Relaxed structures: Fm-3m Au(111) on P63/mmc NiSb(10-10)

8 cells of Au(111) on 3 of NiSb(10-10), with [1-21] along [0001]; the film is strained by +1.3% and +1.0% in the plane and −1.6% along its normal. The learned potential PET-MAD placed the film on the substrate, for up to three pairs of terminations. DFT then relaxed up to 6 Å on each side of the interface, with the rest of the substrate held and the rest of the film rigid, and the same atoms of each slab alone.

The interface (Au40Ni24Sb24), relaxed in r2SCAN+rVV10:
88
Lattice="0 5.1015 0 -11.7445 0 0 0 0 38.4" pbc="T T F"
Sb -7.829 1.274 7.371
Sb -3.914 1.274 7.371
Sb 0.001 1.274 7.371
Ni -9.788 0.03 8.531
Ni -5.873 0.03 8.531
Ni -1.959 0.03 8.531
Ni -9.787 2.518 8.53
Ni -5.872 2.518 8.53
Ni -1.957 2.518 8.53
Sb -7.83 3.825 9.455
Sb -3.916 3.825 9.455
Sb -0.001 3.825 9.455
Sb -9.787 1.275 10.731
Sb -5.872 1.275 10.731
Sb -1.958 1.275 10.731
Ni -7.829 2.559 11.805
Ni -3.914 2.559 11.805
Ni 0 2.559 11.805
Ni -7.83 5.094 11.804
Ni -3.915 5.094 11.804
Ni -0.001 5.094 11.804
Sb -9.787 3.826 12.925
Sb -5.872 3.826 12.925
Sb -1.957 3.826 12.925
Sb -7.83 1.275 14.055
Sb -3.915 1.275 14.055
Sb 0 1.275 14.055
Ni -9.785 0 15.185
Ni -1.961 0.001 15.192
Ni -5.87 2.549 15.195
Ni -9.784 2.553 15.179
Ni -1.962 2.554 15.179
Ni -5.87 5.099 15.181
Sb -7.828 3.831 16.286
Sb -3.916 3.828 16.296
Sb 0.001 3.819 16.274
Sb -9.781 1.281 17.454
Sb -5.868 1.27 17.463
Sb -1.964 1.285 17.459
Ni -11.739 0.012 18.496
Ni -7.817 0.007 18.512
Ni -3.927 0.006 18.528
Ni -7.838 2.547 18.519
Ni -3.904 2.548 18.535
Ni -0.002 2.546 18.498
Sb -9.793 3.847 19.486
Sb -5.88 3.767 19.53
Sb -1.94 3.874 19.494
Au -0.103 0.04 21.42
Au -7.545 2.495 21.429
Au -4.423 2.509 21.507
Au -3.126 0.049 21.589
Au -8.874 0.05 21.654
Au -6.003 0.134 21.736
Au -10.459 2.472 21.678
Au -1.544 2.462 21.713
Au -10.424 4.26 23.94
Au -1.574 4.269 23.932
Au -8.89 1.724 23.963
Au -3.094 1.702 23.974
Au -0.113 1.659 23.99
Au -6.002 1.78 23.952
Au -7.474 4.252 23.976
Au -4.504 4.252 23.966
Au -10.398 0.859 26.284
Au -7.462 0.859 26.284
Au -4.526 0.859 26.284
Au -1.59 0.859 26.284
Au -8.93 3.409 26.284
Au -5.994 3.409 26.284
Au -3.058 3.409 26.284
Au -0.121 3.409 26.284
Au -8.93 0.003 28.614
Au -5.994 0.003 28.614
Au -3.058 0.003 28.614
Au -0.121 0.003 28.614
Au -10.398 2.554 28.614
Au -7.462 2.554 28.614
Au -4.526 2.554 28.614
Au -1.589 2.554 28.614
Au -8.929 1.704 30.996
Au -5.992 1.704 30.996
Au -3.056 1.704 30.996
Au -0.12 1.704 30.996
Au -10.397 4.255 30.996
Au -7.461 4.255 30.996
Au -4.524 4.255 30.996
Au -1.588 4.255 30.996

The strained slab of Fm-3m Au(111) alone (Au40), relaxed in r2SCAN+rVV10:
40
Lattice="0 5.1015 0 -11.7445 0 0 0 0 23.04" pbc="T T F"
Au -8.93 0.025 6.871
Au -5.994 0.024 6.872
Au -3.057 0.024 6.872
Au -0.121 0.026 6.871
Au -10.398 2.577 6.871
Au -7.462 2.575 6.871
Au -4.525 2.574 6.872
Au -1.589 2.576 6.871
Au -8.931 1.724 9.205
Au -5.995 1.724 9.205
Au -3.059 1.724 9.205
Au -0.123 1.724 9.205
Au -10.399 4.275 9.205
Au -7.463 4.274 9.205
Au -4.527 4.274 9.205
Au -1.591 4.275 9.205
Au -10.401 0.854 11.523
Au -7.465 0.854 11.523
Au -4.528 0.854 11.523
Au -1.592 0.854 11.523
Au -8.933 3.405 11.523
Au -5.997 3.405 11.523
Au -3.06 3.405 11.523
Au -0.124 3.405 11.523
Au -10.4 2.55 13.853
Au -7.464 2.55 13.853
Au -4.528 2.55 13.853
Au -1.592 2.55 13.853
Au -8.932 5.101 13.853
Au -5.996 5.101 13.853
Au -3.06 5.101 13.853
Au -0.124 5.101 13.853
Au -8.931 1.7 16.235
Au -5.995 1.7 16.235
Au -3.059 1.7 16.235
Au -0.123 1.7 16.235
Au -10.399 4.251 16.235
Au -7.463 4.251 16.235
Au -4.527 4.251 16.235
Au -1.591 4.251 16.235
